Relaxed crystal structures

Li2AuBi2 (I41/amd), relaxed in r2SCAN+rVV10:
{"group": "I4_1/amd", "origin": 2, "cell": {"a": 4.651, "c": 22.169}, "sites": [["Li", "8e", 0, 0.25, 0.059], ["Au", "4a", 0, 0.75, 0.125], ["Bi", "8e", 0, 0.25, 0.1995]]}

BaAu2Bi2 (P4/nmm), relaxed in r2SCAN+rVV10:
{"group": "P4/nmm", "origin": 2, "cell": {"a": 5.044, "c": 11.231}, "sites": [["Ba", "2c", 0.25, 0.25, 0.2356], ["Au", "2a", 0.75, 0.25, 0], ["Au", "2c", 0.25, 0.25, 0.629], ["Bi", "2b", 0.75, 0.25, 0.5], ["Bi", "2c", 0.25, 0.25, 0.8755]]}

Li2MgBi2 (P-3m1), relaxed in r2SCAN+rVV10:
{"group": "P-3m1", "cell": {"a": 4.807, "c": 5.959}, "sites": [["Mg", "1a", 0, 0, 0], ["Li", "2d", "1/3", "2/3", 0.7522], ["Bi", "2d", "1/3", "2/3", 0.264]]}

Li2ZrBi2 (P-3m1), relaxed in r2SCAN+rVV10:
{"group": "P-3m1", "cell": {"a": 4.348, "c": 7.41}, "sites": [["Zr", "1a", 0, 0, 0], ["Li", "2d", "1/3", "2/3", 0.6228], ["Bi", "2d", "1/3", "2/3", 0.2289]]}

Li2YBi2 (P-3m1), relaxed in r2SCAN+rVV10:
{"group": "P-3m1", "cell": {"a": 4.559, "c": 7.42}, "sites": [["Y", "1a", 0, 0, 0], ["Li", "2d", "1/3", "2/3", 0.6275], ["Bi", "2d", "1/3", "2/3", 0.2362]]}

Li2RaBi2 (P4/nmm), relaxed in r2SCAN+rVV10:
{"group": "P4/nmm", "origin": 2, "cell": {"a": 4.922, "c": 11.959}, "sites": [["Ra", "2c", 0.25, 0.25, 0.2393], ["Li", "2a", 0.75, 0.25, 0], ["Li", "2c", 0.25, 0.25, 0.6378], ["Bi", "2b", 0.75, 0.25, 0.5], ["Bi", "2c", 0.25, 0.25, 0.8718]]}

Li2BaBi2 (I4/mmm), relaxed in r2SCAN:
{"group": "I4/mmm", "cell": {"a": 4.863, "c": 24.023}, "sites": [["Ba", "4e", 0, 0, 0.1306], ["Li", "4d", 0, 0.5, 0.25], ["Li", "4e", 0, 0, 0.4306], ["Bi", "4c", 0, 0.5, 0], ["Bi", "4e", 0, 0, 0.3159]]}

Li2CaBi2 (I4/mmm), relaxed in r2SCAN:
{"group": "I4/mmm", "cell": {"a": 4.604, "c": 24.431}, "sites": [["Ca", "4e", 0, 0, 0.1339], ["Li", "4d", 0, 0.5, 0.25], ["Li", "4e", 0, 0, 0.4296], ["Bi", "4c", 0, 0.5, 0], ["Bi", "4e", 0, 0, 0.3212]]}

Li2BaBi2 (I4/mmm), relaxed in r2SCAN+rVV10:
{"group": "I4/mmm", "cell": {"a": 4.839, "c": 23.779}, "sites": [["Ba", "4e", 0, 0, 0.1305], ["Li", "4d", 0, 0.5, 0.25], ["Li", "4e", 0, 0, 0.4305], ["Bi", "4c", 0, 0.5, 0], ["Bi", "4e", 0, 0, 0.3155]]}

Li2BaBi2 (I4/mmm), relaxed in PBE:
{"group": "I4/mmm", "cell": {"a": 4.885, "c": 24.011}, "sites": [["Ba", "4e", 0, 0, 0.1307], ["Li", "4d", 0, 0.5, 0.25], ["Li", "4e", 0, 0, 0.4305], ["Bi", "4c", 0, 0.5, 0], ["Bi", "4e", 0, 0, 0.3153]]}
